Relaxed point defects in Ba2NbN3 (C2/c)

Each is one defect in a periodic cell, named by the atoms that it adds and removes. Nearby atoms may have rearranged, and its site needn't be the most stable one. Unless it was free, the lattice is the bulk crystal's, which may come from another functional.

Ba in place of one N atom (Ba25N35Nb12, charge +1), loosely relaxed in r2SCAN:
72
Lattice="-9.2623 -5.9078 0.0019 -9.2623 5.9078 0.0019 0.3407 0 -13.2737" pbc="T T T"
N -4.405 1.123 -12.73
Ba -10.661 -4.602 -12.561
N -10.597 0.987 -12.641
N -7.736 -4.772 -12.414
Ba -13.639 1.213 -12.169
Ba -7.457 1.365 -12.248
Ba -6.758 -2.201 -11.753
N -4.115 -1.858 -11.652
N -10.535 -1.93 -11.471
N -7.198 4.009 -11.519
Ba -13.59 -2.355 -11.369
Ba -10.671 3.514 -11.417
Nb -4.22 0.036 -11.157
Nb -16.87 -0.126 -10.952
Nb -10.557 -0.049 -11.027
N -2.632 0.627 -10.139
Ba -9.012 -3.413 -9.966
N -5.841 0.306 -10.004
N -9.004 0.573 -9.955
N -12.168 0.317 -9.9
N -15.377 0.622 -9.77
Nb -1.145 -0.126 -8.952
Nb -7.457 -0.055 -8.879
Nb -13.789 0.037 -8.749
Ba -4.416 -2.356 -8.541
Ba -7.33 3.513 -8.494
N -7.498 -1.935 -8.434
N -10.823 4.011 -8.387
N -13.885 -1.858 -8.255
Ba -11.236 -2.195 -8.156
Ba -4.365 1.214 -7.738
Ba -10.551 1.368 -7.659
N -10.284 -4.775 -7.489
Ba -7.367 -4.604 -7.354
N -7.417 0.983 -7.266
N -13.604 1.122 -7.175
N -4.659 -1.035 -6.087
N -10.88 -1.023 -5.928
N -7.592 4.835 -5.914
Ba -7.486 -1.36 -5.656
Ba -10.516 4.595 -5.689
Ba -13.748 -1.358 -5.491
N -3.968 1.843 -5.052
N -10.285 1.884 -4.885
N -7.129 -4.097 -4.679
Ba -10.575 -3.537 -4.682
Ba -7.571 2.332 -4.734
Ba -13.639 2.395 -4.68
Nb -4.413 0.032 -4.524
Nb -10.634 0.054 -4.374
Nb -16.728 -0.055 -4.295
N -3.016 -0.959 -3.471
N -6.075 -0.015 -3.398
N -9.181 -0.841 -3.311
N -9.175 5.704 -3.316
N -15.339 -0.961 -3.161
N -12.281 -0.009 -3.237
Nb -1.622 -0.055 -2.341
Nb -7.719 0.051 -2.259
Nb -13.943 0.033 -2.111
N -11.209 -4.094 -1.956
Ba -7.791 -3.541 -1.951
Ba -4.722 2.393 -1.952
Ba -10.777 2.335 -1.903
N -8.062 1.882 -1.748
N -14.391 1.841 -1.575
Ba -4.605 -1.365 -1.144
Ba -10.872 -1.362 -0.975
Ba -7.835 4.596 -0.943
N -7.47 -1.022 -0.703
N -10.758 4.835 -0.723
N -13.694 -1.035 -0.549

Ba in place of one N atom (Ba25N35Nb12, charge +3), loosely relaxed in r2SCAN:
72
Lattice="-9.2623 -5.9078 0.0019 -9.2623 5.9078 0.0019 0.3407 0 -13.2737" pbc="T T T"
N -7.605 -4.838 -12.634
N -4.562 1.043 -12.55
N -10.819 1.077 -12.52
Ba -13.698 1.186 -12.489
Ba -10.483 -4.509 -12.255
Ba -7.316 1.273 -12.265
Ba -9.78 3.663 -11.807
N -9.961 -1.839 -11.561
N -4.001 -1.815 -11.582
N -7.076 4.101 -11.574
Ba -7.278 -2.358 -11.446
Ba -13.661 -2.378 -11.341
Nb -10.462 -0.075 -11.031
Nb -16.647 0.041 -11.045
Nb -4.308 -0.011 -10.987
N -12.162 -0.208 -9.963
N 0.175 0.014 -9.98
Ba -12.095 2.519 -10.011
N -6.01 -0.031 -9.877
N -15.205 0.925 -9.947
N -9.125 1.007 -9.915
N -2.906 0.984 -9.918
Nb -1.507 -0.004 -8.862
Nb -7.687 0.153 -8.885
Nb -13.818 -0.051 -8.842
Ba -10.949 -2.408 -8.552
Ba -7.65 3.603 -8.5
N -14.22 -1.853 -8.289
N -11.251 4.125 -8.256
Ba -4.967 -2.231 -8.041
Ba -7.755 -4.598 -7.636
Ba -4.594 1.373 -7.584
N -13.451 1.106 -7.358
Ba -10.619 1.231 -7.384
N -10.488 -4.84 -7.305
N -7.454 1.08 -7.281
N -7.858 4.934 -6.051
N -10.806 -1.055 -5.933
N -4.842 -1 -5.873
Ba -13.71 -1.312 -5.62
Ba -10.662 4.592 -5.619
Ba -7.617 -1.316 -5.45
N -7.151 -4 -4.996
N -4.165 1.9 -4.876
N -10.253 1.821 -4.788
Ba -10.723 -3.536 -4.695
Ba -13.727 2.401 -4.583
Ba -7.531 2.438 -4.632
Nb -16.825 0.077 -4.482
Nb -10.622 -0.024 -4.327
Nb -4.511 0.075 -4.342
N -9.208 -5.877 -3.364
N -15.419 -0.906 -3.418
N -3.05 -0.844 -3.303
N -12.311 -0.109 -3.305
N -6.168 0.025 -3.253
N -9.215 -0.933 -3.21
Nb -14.004 -0.029 -2.291
Nb -1.595 0.066 -2.244
Nb -7.813 0.052 -2.14
Ba -10.889 2.393 -1.965
Ba -7.843 -3.494 -1.944
Ba -4.664 2.366 -1.884
N -14.364 1.814 -1.814
N -11.232 -4.021 -1.711
N -8.223 1.879 -1.618
Ba -7.724 4.618 -1.092
Ba -10.921 -1.331 -0.976
Ba -4.697 -1.323 -0.963
N -13.83 -1.059 -0.685
N -10.563 4.897 -0.704
N -7.502 -1.019 -0.597

Ba in place of one N atom (Ba25N35Nb12, charge +5), loosely relaxed in r2SCAN:
72
Lattice="-9.2623 -5.9078 0.0019 -9.2623 5.9078 0.0019 0.3407 0 -13.2737" pbc="T T T"
N -7.719 -4.8 -12.776
N -10.455 0.829 -12.59
N -4.516 1.083 -12.587
Ba -7.397 1.367 -12.514
Ba -10.533 -4.524 -12.315
Ba -13.283 1.346 -12.296
Ba -7.021 -2.302 -11.964
N -4.027 -1.86 -11.546
N -7.223 4.166 -11.503
Ba -13.849 -2.283 -11.402
Ba -10.354 3.692 -11.449
Nb -16.654 0.167 -11.156
Nb -4.323 -0.03 -11.049
Nb -10.277 0.192 -10.829
N -15.068 0.981 -10.19
N -9.035 -1.285 -10.073
N -8.989 1.501 -10.054
N -8.936 -5.372 -9.992
N -6.048 -0.08 -9.994
N -11.973 0.234 -9.838
N -2.887 0.659 -9.797
Nb -7.836 0.127 -9.233
Ba -6.606 -2.83 -8.857
Nb -13.766 0.153 -8.899
Nb -1.199 0.216 -8.786
Ba -7.701 3.532 -8.752
Ba -3.531 -2.22 -8.527
Ba -11.149 -2.33 -8.405
N -14.093 -1.691 -8.408
N -10.363 4.242 -8.303
Ba -4.782 1.269 -7.694
Ba -10.507 1.302 -7.485
N -7.72 0.594 -7.397
N -13.89 1.355 -7.419
Ba -16.819 0.608 -7.258
N -10.286 -4.656 -7.188
N -4.638 -1.093 -6.177
N -11 -1.032 -6.039
N -7.726 4.62 -5.724
Ba -7.59 -1.53 -5.58
Ba -13.81 -1.381 -5.585
Ba -10.54 4.565 -5.515
N -4.288 1.828 -5.013
N -7.147 -4.281 -4.871
N -10.419 1.82 -4.856
Ba -13.731 2.328 -4.751
Ba -10.762 -3.567 -4.698
Ba -7.571 2.19 -4.743
Nb -4.495 -0.037 -4.559
Nb -10.704 -0.047 -4.424
Nb -16.776 -0.154 -4.189
N -6.173 -0.276 -3.509
N -9.219 -0.988 -3.44
N -3.038 -0.768 -3.382
N -12.28 -0.196 -3.241
N -9.206 5.774 -3.176
N -15.353 -1.015 -3.11
Nb -7.798 -0.049 -2.376
Nb -1.647 0.053 -2.18
Ba -7.728 -3.583 -2.054
Nb -13.922 -0.025 -2.117
Ba -10.852 2.375 -2.028
Ba -4.707 2.384 -1.971
N -8.125 1.794 -1.909
N -11.233 -4.01 -1.725
N -14.241 1.842 -1.703
Ba -10.847 -1.369 -1.101
Ba -4.638 -1.326 -1.1
Ba -7.872 4.532 -0.967
N -7.598 -1.049 -0.779
N -10.794 4.909 -0.576
N -13.614 -1.057 -0.532

Ba in place of one N atom (Ba25N35Nb12, charge -1), loosely relaxed in r2SCAN:
72
Lattice="-9.2623 -5.9078 0.0019 -9.2623 5.9078 0.0019 0.3407 0 -13.2737" pbc="T T T"
N -4.426 1.101 -12.76
N -7.518 -4.969 -12.626
Ba -7.336 1.302 -12.486
Ba -10.445 -4.554 -12.254
N -10.302 1.234 -12.313
Ba -13.509 1.225 -12.143
Ba -11.107 3.801 -11.841
N -4.409 -1.896 -11.686
N -10.303 -1.941 -11.555
Ba -13.496 -2.39 -11.35
Ba -7.288 -2.373 -11.426
N -7.007 3.948 -11.425
Nb -4.463 -0.006 -11.184
Nb -16.599 -0.104 -11.014
Nb -10.281 -0.13 -10.907
N -6.112 0.24 -10.156
N -2.916 0.631 -10.027
N -9.022 5.892 -9.968
N -15.121 0.638 -9.87
Ba -8.992 2.712 -9.928
N -11.914 0.265 -9.761
Nb -7.739 -0.144 -9.001
Nb -1.428 -0.102 -8.896
Nb -13.559 0 -8.733
Ba -4.539 -2.383 -8.561
Ba -10.741 -2.368 -8.488
N -11.005 3.949 -8.479
N -7.677 -1.949 -8.342
N -13.594 -1.889 -8.227
Ba -6.898 3.822 -8.038
Ba -4.524 1.225 -7.766
Ba -7.606 -4.56 -7.656
N -7.712 1.239 -7.612
Ba -10.69 1.301 -7.417
N -10.479 -4.962 -7.29
N -13.586 1.094 -7.151
N -4.67 -1.044 -6.1
N -10.819 -1.076 -5.916
N -7.72 4.874 -5.891
Ba -7.516 -1.342 -5.696
Ba -10.527 4.514 -5.669
Ba -13.563 -1.337 -5.478
N -4.156 1.868 -4.993
N -7.184 -4.01 -4.858
Ba -10.6 -3.594 -4.766
N -10.211 1.79 -4.729
Ba -7.533 2.344 -4.674
Ba -13.738 2.381 -4.705
Nb -4.447 0.02 -4.523
Nb -10.582 -0.065 -4.317
Nb -16.758 0.055 -4.349
N -2.992 -0.844 -3.427
N -6.107 -0.134 -3.423
N -9.171 -1.077 -3.315
N -9.176 5.852 -3.313
N -15.352 -0.835 -3.209
N -12.242 -0.135 -3.209
Nb -7.765 -0.062 -2.313
Nb -1.599 0.057 -2.279
Nb -13.901 0.025 -2.109
Ba -10.793 2.363 -1.969
Ba -7.745 -3.578 -1.881
N -8.132 1.796 -1.908
Ba -4.615 2.389 -1.932
N -11.181 -4.01 -1.782
N -14.204 1.874 -1.65
Ba -4.78 -1.341 -1.162
Ba -7.817 4.52 -0.963
Ba -10.833 -1.337 -0.932
N -7.531 -1.07 -0.711
N -10.666 4.879 -0.727
N -13.686 -1.035 -0.526

Ba in place of one N atom (Ba25N35Nb12, charge +2, atomic moments summing to 0.6 μB), loosely relaxed in r2SCAN:
72
Lattice="-9.2623 -5.9078 0.0019 -9.2623 5.9078 0.0019 0.3407 0 -13.2737" pbc="T T T"
N -7.599 -4.831 -12.645
N -4.541 1.042 -12.566
N -10.85 1.085 -12.53
Ba -13.663 1.18 -12.468
Ba -7.281 1.295 -12.252
Ba -10.473 -4.509 -12.237
Ba -9.757 3.624 -11.765
N -4.087 -1.847 -11.555
N -7.055 4.111 -11.582
N -9.937 -1.801 -11.55
Ba -7.239 -2.344 -11.431
Ba -13.65 -2.372 -11.318
Nb -16.628 0.05 -11.057
Nb -10.44 -0.033 -11.017
Nb -4.328 -0.013 -10.982
N 0.198 0.029 -9.991
N -15.196 0.939 -9.951
N -9.072 1.134 -10.014
Ba -12.115 2.536 -9.995
N -12.134 -0.181 -9.924
N -6.02 0.006 -9.899
N -2.909 0.955 -9.91
Nb -1.482 -0.008 -8.872
Nb -7.751 0.162 -8.88
Nb -13.812 -0.041 -8.835
Ba -10.9 -2.375 -8.537
Ba -7.677 3.585 -8.518
N -14.242 -1.838 -8.287
N -11.149 4.106 -8.281
Ba -5.073 -2.211 -8.121
Ba -7.72 -4.608 -7.634
Ba -4.612 1.383 -7.614
Ba -10.625 1.191 -7.387
N -10.463 -4.854 -7.306
N -13.481 1.11 -7.337
N -7.491 1.083 -7.271
N -7.861 4.919 -6.038
N -10.843 -1.077 -5.9
N -4.829 -1.019 -5.89
Ba -13.721 -1.329 -5.61
Ba -10.669 4.568 -5.636
Ba -7.635 -1.336 -5.499
N -7.175 -4.015 -4.985
N -4.155 1.885 -4.891
N -10.263 1.81 -4.789
Ba -10.707 -3.565 -4.708
Ba -13.745 2.38 -4.637
Ba -7.555 2.445 -4.642
Nb -16.835 0.059 -4.469
Nb -4.512 0.063 -4.356
Nb -10.632 -0.033 -4.31
N -15.416 -0.906 -3.41
N -3.055 -0.841 -3.296
N -12.315 -0.103 -3.285
N -6.176 0.029 -3.273
N 0.049 0.004 -3.348
N -9.211 -0.937 -3.21
Nb -14.008 -0.024 -2.277
Nb -1.599 0.057 -2.227
Nb -7.815 0.057 -2.144
Ba -10.904 2.392 -1.958
Ba -7.838 -3.495 -1.939
Ba -4.655 2.347 -1.876
N -14.367 1.817 -1.798
N -11.219 -4.023 -1.701
N -8.234 1.886 -1.629
Ba -7.715 4.613 -1.089
Ba -10.912 -1.316 -0.964
Ba -4.698 -1.327 -0.952
N -13.824 -1.073 -0.684
N -10.565 4.89 -0.684
N -7.501 -1.016 -0.607

Ba in place of one N atom (Ba25N35Nb12, charge +4, atomic moments summing to 0.5 μB), loosely relaxed in r2SCAN:
72
Lattice="-9.2623 -5.9078 0.0019 -9.2623 5.9078 0.0019 0.3407 0 -13.2737" pbc="T T T"
N -4.399 1.115 -12.668
N -7.696 -4.783 -12.59
N -10.506 0.957 -12.603
Ba -10.494 -4.635 -12.424
Ba -7.403 1.389 -12.422
Ba -13.357 1.289 -12.256
Ba -6.684 -2.266 -11.825
N -6.907 4.096 -11.618
N -3.96 -1.751 -11.542
Ba -13.624 -2.331 -11.398
Ba -10.482 3.623 -11.394
Nb -16.621 -0.025 -11.098
Nb -4.264 0.096 -11.074
Nb -10.311 0.24 -10.855
N -9.055 -1.236 -10.49
N -6.051 0.126 -10.1
N -9.097 5.765 -10.091
N -12.076 0.061 -9.902
N -15.275 0.985 -9.947
N -2.87 0.953 -9.87
N -9.083 1.502 -9.945
Ba -8.622 -3.447 -9.515
Nb -7.786 0.093 -9.217
Nb -13.803 0.081 -8.867
Nb -1.398 0.007 -8.836
Ba -7.689 3.54 -8.643
Ba -4.364 -2.317 -8.533
N -14.134 -1.762 -8.351
Ba -11.455 -2.295 -8.273
N -11.031 4.142 -8.22
Ba -4.812 1.256 -7.679
N -7.565 0.767 -7.461
Ba -10.688 1.398 -7.542
N -10.091 -4.697 -7.44
N -13.57 1.096 -7.272
Ba -16.502 0.93 -7.192
N -4.723 -1.059 -6.054
N -10.898 -1.061 -5.993
N -7.631 4.756 -5.808
Ba -7.468 -1.414 -5.64
Ba -10.506 4.571 -5.574
Ba -13.738 -1.353 -5.526
N -4.039 1.855 -5.067
N -10.303 1.836 -4.856
N -7.032 -4.199 -4.738
Ba -10.592 -3.556 -4.735
Ba -7.575 2.276 -4.707
Ba -13.585 2.385 -4.633
Nb -4.406 0.031 -4.518
Nb -10.605 -0.026 -4.406
Nb -16.695 -0.11 -4.198
N -9.133 -0.948 -3.389
N -2.976 -0.854 -3.401
N -6.073 -0.057 -3.435
N -12.202 -0.123 -3.227
N -9.133 5.77 -3.216
N -15.289 -1.013 -3.112
Nb -7.715 0.005 -2.318
Nb -1.582 0.028 -2.244
Nb -13.854 -0.005 -2.11
Ba -7.694 -3.552 -1.967
Ba -10.798 2.371 -1.961
Ba -4.639 2.41 -1.97
N -11.152 -4.028 -1.78
N -8.105 1.836 -1.84
N -14.205 1.844 -1.633
Ba -4.571 -1.289 -1.091
Ba -10.757 -1.33 -1.033
Ba -7.809 4.522 -0.984
N -7.461 -1.024 -0.741
N -10.713 4.915 -0.623
N -13.514 -1.033 -0.542

Nb in place of one N atom (Ba24N35Nb13, charge +2, atomic moments summing to 1.4 μB), loosely relaxed in r2SCAN:
72
Lattice="-9.2623 -5.9078 0.0019 -9.2623 5.9078 0.0019 0.3407 0 -13.2737" pbc="T T T"
N -7.607 -4.856 -12.715
N -10.538 0.789 -12.56
N -4.481 1.125 -12.592
Ba -10.718 -4.717 -12.482
Ba -7.374 1.286 -12.297
Ba -13.291 1.26 -12.249
Ba -6.525 -2.44 -11.812
N -3.8 -1.804 -11.594
N -7.446 4.164 -11.37
Ba -13.7 -2.315 -11.338
Ba -10.355 3.475 -11.349
N -10.298 -2.172 -11.179
Nb -16.726 0.166 -11.056
Nb -4.256 -0.004 -11.044
Nb -10.366 -0.147 -10.931
Nb -8.98 -3.089 -10.054
N -15.123 0.888 -10.06
N -5.965 -0.129 -9.978
N -8.972 0.898 -9.954
N -12.006 0.162 -9.881
N -2.915 0.772 -9.804
Nb -7.668 -0.205 -8.959
Nb -13.74 0.087 -8.852
Nb -1.215 0.236 -8.855
Ba -4.065 -2.272 -8.572
N -8.392 -2.053 -8.491
Ba -7.589 3.51 -8.54
N -10.473 4.213 -8.549
N -14.085 -1.76 -8.378
Ba -11.329 -2.398 -8.185
Ba -4.685 1.256 -7.682
Ba -10.558 1.301 -7.584
Ba -7.319 -4.555 -7.421
N -7.453 0.821 -7.378
N -13.571 1.161 -7.271
N -10.521 -4.87 -7.153
N -4.701 -1.068 -6.106
N -7.611 4.865 -5.956
N -10.889 -1.023 -5.936
Ba -10.49 4.591 -5.708
Ba -7.575 -1.407 -5.629
Ba -13.767 -1.308 -5.575
N -4.168 1.854 -4.985
N -10.248 1.834 -4.855
N -7.085 -4.087 -4.779
Ba -10.709 -3.548 -4.657
Ba -7.533 2.348 -4.673
Ba -13.622 2.403 -4.668
Nb -4.462 -0.007 -4.524
Nb -10.622 -0.002 -4.361
Nb -16.733 -0.027 -4.34
N -3.011 -0.925 -3.471
N -6.107 -0.13 -3.405
N -9.187 -0.945 -3.303
N -9.173 5.77 -3.339
N -15.349 -0.931 -3.196
N -12.258 -0.111 -3.224
Nb -1.61 -0.051 -2.33
Nb -7.736 -0.015 -2.26
Nb -13.913 -0.007 -2.127
Ba -7.698 -3.55 -2.003
Ba -4.745 2.383 -1.97
Ba -10.788 2.32 -1.948
N -11.275 -4.125 -1.833
N -8.075 1.829 -1.762
N -14.234 1.845 -1.638
Ba -4.568 -1.337 -1.098
Ba -10.828 -1.446 -0.993
Ba -7.839 4.576 -0.944
N -7.484 -1.045 -0.686
N -10.711 4.808 -0.738
N -13.657 -1.076 -0.554

Nb in place of one N atom (Ba24N35Nb13, charge +4), loosely relaxed in r2SCAN:
72
Lattice="-9.2623 -5.9078 0.0019 -9.2623 5.9078 0.0019 0.3407 0 -13.2737" pbc="T T T"
Ba -1.62 1.038 -12.575
N -10.597 0.835 -12.538
N -4.471 1.158 -12.539
Ba -7.309 1.311 -12.308
Ba -13.266 1.236 -12.223
N -8.313 -4.342 -11.839
Ba -6.374 -2.39 -11.837
N -3.721 -1.765 -11.604
N -7.43 4.239 -11.464
Ba -13.604 -2.293 -11.331
N -10.583 -2.132 -11.294
Ba -10.302 3.438 -11.35
Nb -4.217 0.008 -11.012
Nb -10.388 -0.109 -10.93
Nb -16.73 0.119 -10.83
Nb -9.119 -3.06 -10.496
N -5.959 -0.173 -10.04
N -15.116 0.851 -10.005
N -8.935 0.921 -10.02
N -11.98 0.223 -9.832
N -2.915 0.755 -9.704
Nb -7.667 -0.232 -9.05
N -8.403 -2.118 -8.925
Nb -1.187 0.144 -8.879
Nb -13.705 0.057 -8.8
Ba -4.031 -2.307 -8.563
N -10.53 4.153 -8.518
N -14.014 -1.799 -8.367
Ba -7.561 3.46 -8.44
Ba -11.278 -2.464 -8.177
Ba -4.718 1.229 -7.663
Ba -10.498 1.272 -7.563
Ba -7.395 -4.436 -7.415
N -7.469 0.728 -7.429
N -10.306 -4.903 -7.229
N -13.572 1.12 -7.228
N -4.691 -1.081 -6.101
N -7.578 4.872 -5.984
N -10.843 -1.054 -5.915
Ba -10.47 4.553 -5.717
Ba -7.544 -1.37 -5.593
Ba -13.733 -1.338 -5.559
N -4.093 1.813 -5.008
N -10.196 1.804 -4.853
N -7.123 -4.051 -4.769
Ba -10.676 -3.565 -4.667
Ba -13.633 2.383 -4.691
Ba -7.529 2.37 -4.637
Nb -4.429 -0.032 -4.521
Nb -16.706 -0.022 -4.367
Nb -10.616 -0.01 -4.337
N -2.993 -0.99 -3.474
N -6.1 -0.118 -3.421
N -9.139 5.745 -3.367
N -9.178 -0.933 -3.253
N -15.333 -0.943 -3.218
N -12.278 -0.012 -3.209
Nb -1.579 -0.085 -2.374
Nb -7.709 0.016 -2.248
Ba -7.789 -3.474 -2.094
Nb -13.958 0.028 -2.116
Ba -10.744 2.304 -1.96
Ba -4.722 2.382 -1.988
N -11.233 -4.159 -1.857
N -8.012 1.881 -1.767
N -14.434 1.83 -1.519
Ba -4.564 -1.367 -1.143
Ba -10.869 -1.451 -0.958
Ba -7.813 4.529 -1.005
N -10.63 4.791 -0.778
N -7.403 -1.007 -0.682
N -13.684 -1.065 -0.573

Nb in place of one N atom (Ba24N35Nb13, charge +6), loosely relaxed in r2SCAN:
72
Lattice="-9.2623 -5.9078 0.0019 -9.2623 5.9078 0.0019 0.3407 0 -13.2737" pbc="T T T"
N -4.401 1.071 -12.707
Ba -10.839 -4.453 -12.6
N -10.658 0.777 -12.493
Ba -7.442 1.326 -12.342
Ba -13.405 1.155 -12.181
Ba -6.596 -2.344 -11.848
N -3.982 -1.908 -11.651
Ba -10.483 3.44 -11.569
N -7.397 4.141 -11.615
N -8.37 -4.356 -11.539
Ba -13.852 -2.361 -11.349
Nb -4.25 -0.053 -11.173
N -10.326 -2.16 -10.843
Nb -16.877 -0.086 -10.783
Nb -10.457 -0.137 -10.85
N -5.944 0.142 -10.13
Nb -9.001 -3.251 -9.956
N -2.728 0.535 -10.031
N -9.008 0.847 -9.953
N -15.29 0.529 -9.87
N -12.072 0.134 -9.781
N -7.677 -2.161 -9.065
Nb -7.556 -0.136 -9.058
Nb -1.138 -0.084 -9.127
Nb -13.764 -0.056 -8.732
Ba -4.165 -2.358 -8.557
N -9.634 -4.357 -8.377
N -14.028 -1.91 -8.25
Ba -7.533 3.443 -8.34
N -10.612 4.142 -8.294
Ba -11.413 -2.347 -8.065
Ba -4.609 1.154 -7.726
Ba -10.574 1.324 -7.567
N -7.355 0.777 -7.415
Ba -7.17 -4.456 -7.308
N -13.608 1.07 -7.201
N -4.656 -1.111 -6.079
N -7.656 4.915 -5.957
N -10.846 -0.981 -5.918
Ba -7.503 -1.323 -5.609
Ba -10.516 4.512 -5.589
Ba -13.725 -1.397 -5.468
N -3.869 1.773 -5.147
N -10.242 1.896 -4.837
N -7.174 -4.042 -4.674
Ba -10.557 -3.466 -4.555
Ba -13.635 2.368 -4.643
Ba -7.544 2.38 -4.636
Nb -4.38 -0.003 -4.541
Nb -16.744 -0.025 -4.318
Nb -10.629 0.06 -4.346
N -6.081 0.002 -3.453
N -3.012 -0.97 -3.414
N -9.177 -0.88 -3.317
N -9.177 5.705 -3.317
N -15.342 -0.969 -3.217
N -12.271 0.001 -3.18
Nb -1.61 -0.025 -2.314
Nb -7.725 0.06 -2.29
Ba -7.797 -3.467 -2.077
Nb -13.973 -0.002 -2.091
N -11.179 -4.042 -1.959
Ba -10.811 2.382 -1.998
Ba -4.716 2.37 -1.991
N -8.111 1.897 -1.799
N -14.483 1.774 -1.485
Ba -4.627 -1.396 -1.162
Ba -10.85 -1.326 -1.024
Ba -7.839 4.512 -1.045
N -7.509 -0.979 -0.717
N -10.696 4.915 -0.676
N -13.697 -1.11 -0.554

Nb in place of one N atom (Ba24N35Nb13, charge +8), loosely relaxed in r2SCAN:
72
Lattice="-9.2623 -5.9078 0.0019 -9.2623 5.9078 0.0019 0.3407 0 -13.2737" pbc="T T T"
Ba -1.601 1.051 -12.64
N -10.663 0.693 -12.525
Ba -13.218 1.211 -12.317
Ba -7.177 1.31 -12.297
N -4.369 1.303 -12.242
N -8.096 -4.035 -12.012
Ba -9.999 3.222 -11.664
Ba -6.197 -2.245 -11.647
N -7.433 4.352 -11.558
Ba -13.726 -2.091 -11.372
N -10.553 -2.252 -11.234
Nb -16.73 0.234 -10.961
N -2.757 -1.048 -10.86
Nb -10.391 -0.225 -10.917
Nb -4.134 0.353 -10.629
Nb -9.131 -3.307 -10.483
N -15.073 0.826 -10.149
N -8.9 0.844 -10.113
N -5.892 -0.145 -9.876
N -11.954 0.107 -9.787
N -9.061 -5.307 -9.725
Nb -1.585 -0.337 -9.364
N -8.164 -2.215 -9.235
N -2.982 1.042 -9.127
Nb -7.676 -0.228 -9.04
Nb -13.726 0.082 -8.824
N -14.061 -1.745 -8.357
Ba -7.664 3.586 -8.427
Ba -4.247 -2.273 -8.3
N -10.691 4.084 -8.259
Ba -11.397 -2.395 -8.221
Ba -7.304 -4.488 -7.468
Ba -10.526 1.252 -7.547
N -7.651 0.706 -7.409
Ba -5.005 1.387 -7.383
N -13.729 1.144 -7.244
N -4.809 -1.069 -6.005
N -7.748 4.917 -6.048
N -10.861 -1.094 -5.906
Ba -10.589 4.4 -5.582
Ba -7.608 -1.358 -5.488
Ba -13.771 -1.304 -5.545
N -4.039 1.789 -4.888
N -7.333 -4.022 -4.803
N -10.255 1.794 -4.813
Ba -13.744 2.362 -4.613
Ba -7.612 2.359 -4.562
Ba -10.661 -3.499 -4.435
Nb -4.444 -0.057 -4.43
Nb -16.835 0.008 -4.411
Nb -10.647 -0.042 -4.328
N -3.067 -1.128 -3.415
N -9.238 5.658 -3.384
N -15.403 -0.849 -3.275
N -6.095 -0.13 -3.296
N -9.225 -0.929 -3.174
N -12.318 -0.116 -3.227
Nb -1.652 -0.175 -2.361
Nb -13.992 0.045 -2.154
Nb -7.728 -0.013 -2.162
Ba -10.816 2.228 -2.019
Ba -4.755 2.415 -2.038
N -11.335 -4.244 -1.866
Ba -7.779 -3.506 -1.913
N -8.024 1.851 -1.715
N -14.343 1.884 -1.577
Ba -4.587 -1.371 -1.147
Ba -7.819 4.477 -1.108
Ba -10.929 -1.496 -0.94
N -10.683 4.704 -0.764
N -13.778 -1 -0.571
N -7.328 -0.995 -0.567

Nb in place of one N atom (Ba24N35Nb13, charge -2, atomic moments summing to 1.4 μB), loosely relaxed in r2SCAN:
72
Lattice="-9.2623 -5.9078 0.0019 -9.2623 5.9078 0.0019 0.3407 0 -13.2737" pbc="T T T"
N -7.57 -4.912 -12.697
N -10.756 1.016 -12.677
N -4.55 1.03 -12.568
Ba -7.332 1.331 -12.354
Ba -10.495 -4.589 -12.204
Ba -13.518 1.331 -12.231
Ba -7.414 -2.372 -11.68
N -3.83 -1.902 -11.625
N -10.152 -1.845 -11.594
N -7.008 4.03 -11.62
Ba -13.567 -2.371 -11.358
Ba -10.359 3.515 -11.332
Nb -16.629 -0.048 -11.105
Nb -10.42 0.03 -11.07
Nb -4.323 -0.138 -11.042
N -9.069 1.237 -10.155
N 0.213 0.018 -10.03
N -15.141 0.684 -9.979
N -5.986 -0.36 -9.917
N -12.044 0.132 -9.915
N -2.904 0.729 -9.889
Nb -7.643 0.482 -8.921
Nb -13.694 -0.073 -8.822
Nb -1.379 -0.052 -8.829
Nb -7.327 -1.877 -8.749
Ba -10.769 -2.418 -8.588
Ba -4.235 -2.471 -8.541
Ba -7.564 3.709 -8.493
N -13.957 -1.933 -8.373
N -10.878 4.016 -8.296
Ba -7.515 -4.721 -7.575
Ba -4.513 1.235 -7.611
Ba -10.612 1.287 -7.613
N -10.419 -4.899 -7.255
N -13.555 0.978 -7.223
N -7.391 1.374 -7.18
N -10.901 -1.045 -5.978
N -7.734 4.866 -5.952
N -4.477 -1.047 -5.942
Ba -7.4 -1.168 -5.741
Ba -13.662 -1.406 -5.604
Ba -10.61 4.567 -5.595
N -10.295 1.849 -4.868
N -3.94 1.854 -4.873
N -7.191 -4.057 -4.815
Ba -10.48 -3.521 -4.795
Ba -13.765 2.354 -4.75
Ba -7.583 2.401 -4.701
Nb -16.771 0.003 -4.371
Nb -10.63 -0.004 -4.407
Nb -4.357 0.032 -4.38
N -15.336 -0.917 -3.296
N -9.201 -0.935 -3.34
N -12.286 -0.081 -3.289
N -6.059 0.017 -3.322
N -9.169 5.829 -3.277
N -2.99 -0.902 -3.229
Nb -7.768 0.025 -2.292
Nb -13.938 0.011 -2.186
Nb -1.559 0.023 -2.166
Ba -7.75 -3.53 -1.985
Ba -10.879 2.382 -1.918
Ba -4.6 2.372 -1.932
N -8.189 1.838 -1.75
N -11.193 -4.048 -1.659
N -14.296 1.862 -1.721
Ba -10.869 -1.33 -0.999
Ba -4.685 -1.338 -1.014
Ba -7.76 4.545 -1.018
N -7.514 -1.032 -0.734
N -13.729 -1.067 -0.621
N -10.579 4.861 -0.609
